Relaxed structures: Pnma LaRhO3(110) on Cmc21 Si2N2O(100)

1 cell of LaRhO3(110) on 2 of Si2N2O(100), with [001] along [010]; the film is strained by −0.4% and −0.4% in the plane and +0.5% along its normal. The learned potential PET-MAD placed the film on the substrate, for up to three pairs of terminations. DFT then relaxed up to 6 Å on each side of the interface, with the rest of the substrate held and the rest of the film rigid, and the same atoms of each slab alone.

The interface (20 La, 40 N, 80 O, 20 Rh and 40 Si atoms), relaxed in r2SCAN+rVV10:
200
Lattice="0 5.4893 0 -9.6977 0 0 0 0 60.48" pbc="T T F"
O -9.358 1.614 7.613
O -4.509 1.614 7.613
Si -9.64 1.877 9.081
Si -4.791 1.877 9.081
Si -7.298 3.494 9.64
Si -2.449 3.494 9.64
N -6.482 2.065 9.654
N -1.633 2.065 9.654
N -8.938 3.452 9.678
N -4.09 3.452 9.678
N -6.495 4.841 10.171
N -1.646 4.841 10.171
N -8.952 0.736 10.27
N -4.103 0.736 10.27
Si -7.286 0.851 10.572
Si -2.437 0.851 10.572
Si -9.667 4.72 10.58
Si -4.818 4.72 10.58
O -6.991 1.145 12.145
O -2.143 1.145 12.145
O -9.474 4.321 12.145
O -4.625 4.321 12.145
Si -7.274 0.83 13.714
Si -2.425 0.83 13.714
Si -4.85 4.659 13.714
Si -0.001 4.659 13.714
N -8.948 0.682 14.076
N -4.1 0.682 14.076
N -6.524 4.807 14.076
N -1.675 4.807 14.076
N -6.524 2.062 14.653
N -1.675 2.062 14.653
N -8.948 3.427 14.653
N -4.1 3.427 14.653
Si -4.85 1.915 15.015
Si -0.001 1.915 15.015
Si -7.274 3.575 15.015
Si -2.425 3.575 15.015
O -9.443 1.574 16.583
O -4.594 1.574 16.583
O -7.019 3.915 16.583
O -2.17 3.915 16.583
Si -4.85 1.915 18.151
Si -0.001 1.915 18.151
Si -7.274 3.575 18.151
Si -2.425 3.575 18.151
N -6.524 2.062 18.514
N -1.675 2.062 18.514
N -8.948 3.427 18.514
N -4.1 3.427 18.514
N -8.948 0.682 19.09
N -4.1 0.682 19.09
N -6.524 4.807 19.09
N -1.675 4.807 19.09
Si -7.274 0.83 19.453
Si -2.425 0.83 19.453
Si -4.85 4.659 19.453
Si -0.001 4.659 19.453
O -7.019 1.171 21.021
O -2.17 1.171 21.021
O -9.443 4.319 21.021
O -4.594 4.319 21.021
Si -7.274 0.83 22.588
Si -2.425 0.83 22.588
Si -4.85 4.659 22.588
Si -0.001 4.659 22.588
N -8.948 0.682 22.951
N -4.1 0.682 22.951
N -6.524 4.807 22.951
N -1.675 4.807 22.951
N -6.524 2.062 23.527
N -1.675 2.062 23.527
N -8.948 3.427 23.527
N -4.1 3.427 23.527
Si -4.85 1.915 23.89
Si -0.001 1.915 23.89
Si -7.274 3.575 23.89
Si -2.425 3.575 23.89
O -9.342 1.596 25.42
O -4.551 1.55 25.455
O -7.083 3.89 25.471
O -2.237 3.961 25.464
Si -4.873 1.782 27.042
Si -0.009 1.814 26.979
Si -2.489 3.419 26.979
Si -7.28 3.46 27.034
N -1.73 1.878 27.097
N -6.551 1.922 27.29
N -8.956 3.286 27.502
N -4.111 3.273 27.504
N -8.956 0.521 27.791
N -4.123 0.545 28.025
N -1.733 4.597 28.021
N -6.527 4.661 27.983
Si -2.414 0.715 28.172
Si -7.297 0.708 28.271
Si -0.01 4.584 28.358
Si -4.886 4.5 28.52
O -1.818 1.216 29.587
O -7.148 1.013 29.806
O -4.741 4.114 30.089
Rh -1.085 4.952 30.368
La -3.329 2.331 31.109
O -1.015 3.289 31.553
La -7.429 5.152 31.56
O -2.793 0.046 31.733
O -9.695 0.387 31.715
O -7.81 2.731 31.781
O -5.294 1.15 31.958
Rh -9.397 2.158 32.584
Rh -4.427 5.037 32.667
O -3.565 3.215 33.317
O -6.21 4.493 33.61
La -1.439 4.814 33.556
O -8.117 1.027 33.817
O -1.216 1.679 33.926
O -9.086 3.707 33.916
La -6.041 2.157 33.955
O -3.855 0.45 34.303
Rh -2.9 2.131 34.926
Rh -7.73 4.865 34.93
O -1.972 3.799 35.682
La -9.529 2.191 35.845
O -4.605 2.638 35.951
O -6.427 0.446 36.097
O -7.39 3.185 36.104
O -9.258 5.386 36.216
La -4.279 4.947 36.391
O -2.206 1.049 36.57
Rh -6.078 2.111 37.271
Rh -1.228 4.858 37.272
O -0.253 3.17 37.971
La -7.879 4.763 38.149
O -2.898 4.325 38.322
O -4.764 1.04 38.44
O -5.726 3.779 38.438
O -7.59 1.574 38.539
La -2.61 2.028 38.721
O -0.523 0.432 38.897
Rh -9.253 2.112 39.6
Rh -4.404 4.857 39.597
O -8.277 3.791 40.302
La -6.196 2.198 40.476
O -1.218 2.646 40.658
O -3.08 0.446 40.752
O -4.044 3.185 40.759
O -5.911 5.386 40.871
La -0.933 4.947 41.047
O -8.557 1.049 41.225
Rh -2.731 2.111 41.926
Rh -7.579 4.858 41.927
O -6.605 3.17 42.627
La -4.533 4.763 42.804
O -9.249 4.325 42.977
O -1.418 1.04 43.095
O -2.38 3.779 43.093
O -4.243 1.574 43.194
La -8.962 2.028 43.376
O -6.875 0.432 43.552
Rh -5.907 2.112 44.255
Rh -1.057 4.857 44.253
O -4.93 3.791 44.957
La -2.849 2.198 45.131
O -7.569 2.646 45.313
O -9.432 0.446 45.407
O -0.697 3.185 45.414
O -2.565 5.386 45.526
La -7.284 4.947 45.702
O -5.211 1.049 45.881
Rh -9.082 2.111 46.581
Rh -4.233 4.858 46.582
O -3.258 3.17 47.282
La -1.186 4.763 47.459
O -5.903 4.325 47.633
O -8.731 3.779 47.748
O -7.769 1.04 47.75
O -0.897 1.574 47.849
La -5.615 2.028 48.031
O -3.538 0.422 48.213
Rh -2.552 2.095 48.906
Rh -7.426 4.873 48.902
O -1.511 3.774 49.61
La -9.19 2.256 49.786
O -6.116 0.369 50.047
O -7.043 3.202 50.012
O -4.174 2.519 50.062
O -8.798 0.008 50.286
La -3.908 4.872 50.384
O -1.934 1.07 50.586
Rh -5.827 2.039 51.237
Rh -0.873 4.912 51.268
O -9.238 3.558 51.969
La -7.077 4.804 52.08
O -2.492 4.296 52.224
O -4.739 0.774 52.275
O -5.154 3.568 52.256
La -2.937 2.112 52.493
O -7.182 1.761 52.71
O -0.59 0.557 52.883
Rh -9.061 1.891 52.877

The strained slab of Pnma LaRhO3(110) alone (20 La, 60 O and 20 Rh atoms), relaxed in r2SCAN+rVV10:
100
Lattice="0 5.4893 0 -9.6977 0 0 0 0 35.84" pbc="T T F"
Rh -1.12 5.076 6.893
O -5.258 3.91 7.136
O -9.621 0.913 7.15
La -3.585 2.385 7.223
O -2.996 5.393 7.254
O -1.185 3.289 7.649
O -7.758 2.781 7.745
La -7.345 4.98 7.692
O -5.385 1.06 7.93
Rh -9.42 2.206 8.594
Rh -4.447 4.96 8.651
O -3.633 3.152 9.371
O -8.133 1.005 9.708
O -6.175 4.494 9.729
La -1.578 4.783 9.75
O -1.255 1.593 9.926
O -9.14 3.768 9.914
La -6.058 2.139 9.989
O -3.821 0.442 10.326
Rh -2.93 2.108 11
Rh -7.782 4.897 10.979
O -1.976 3.778 11.762
La -9.575 2.208 11.881
O -4.64 2.656 12.002
O -6.475 0.471 12.143
O -7.438 3.21 12.149
O -9.306 5.411 12.262
La -4.327 4.972 12.437
O -2.254 1.074 12.616
Rh -6.125 2.136 13.316
Rh -1.276 4.883 13.318
O -0.301 3.195 14.017
La -7.927 4.788 14.195
O -2.946 4.351 14.368
O -4.812 1.065 14.486
O -5.774 3.804 14.484
O -7.638 1.599 14.585
La -2.658 2.053 14.766
O -0.571 0.457 14.942
Rh -9.301 2.137 15.646
Rh -4.452 4.882 15.643
O -8.325 3.816 16.348
La -6.244 2.223 16.522
O -1.266 2.671 16.704
O -3.128 0.471 16.798
O -4.092 3.21 16.805
O -5.959 5.411 16.917
La -0.981 4.972 17.092
O -8.605 1.074 17.271
Rh -2.779 2.136 17.972
Rh -7.627 4.883 17.973
O -6.653 3.195 18.673
La -4.581 4.788 18.85
O -9.297 4.351 19.023
O -1.466 1.065 19.141
O -2.428 3.804 19.139
O -4.291 1.599 19.24
La -9.01 2.053 19.422
O -6.923 0.457 19.598
Rh -5.955 2.137 20.301
Rh -1.105 4.882 20.299
O -4.978 3.816 21.003
La -2.897 2.223 21.177
O -7.617 2.671 21.359
O -9.48 0.471 21.453
O -0.745 3.21 21.46
O -2.613 5.411 21.572
La -7.332 4.972 21.748
O -5.259 1.074 21.926
Rh -9.13 2.136 22.627
Rh -4.281 4.883 22.628
O -3.306 3.195 23.328
La -1.234 4.788 23.505
O -5.951 4.351 23.679
O -7.817 1.065 23.796
O -8.779 3.804 23.794
O -0.945 1.599 23.895
La -5.663 2.053 24.077
O -3.587 0.448 24.259
Rh -7.474 4.898 24.948
Rh -2.6 2.12 24.952
O -1.559 3.799 25.656
La -9.238 2.281 25.832
O -6.164 0.394 26.093
O -4.222 2.545 26.108
O -7.091 3.227 26.058
O -8.846 0.033 26.332
La -3.956 4.897 26.43
O -1.982 1.095 26.632
Rh -5.875 2.064 27.283
Rh -0.92 4.936 27.313
O -9.286 3.583 28.015
La -7.125 4.829 28.126
O -4.787 0.799 28.321
O -5.202 3.594 28.302
O -2.54 4.321 28.27
La -2.985 2.137 28.539
O -7.23 1.786 28.756
O -0.638 0.582 28.928
Rh -9.109 1.916 28.923
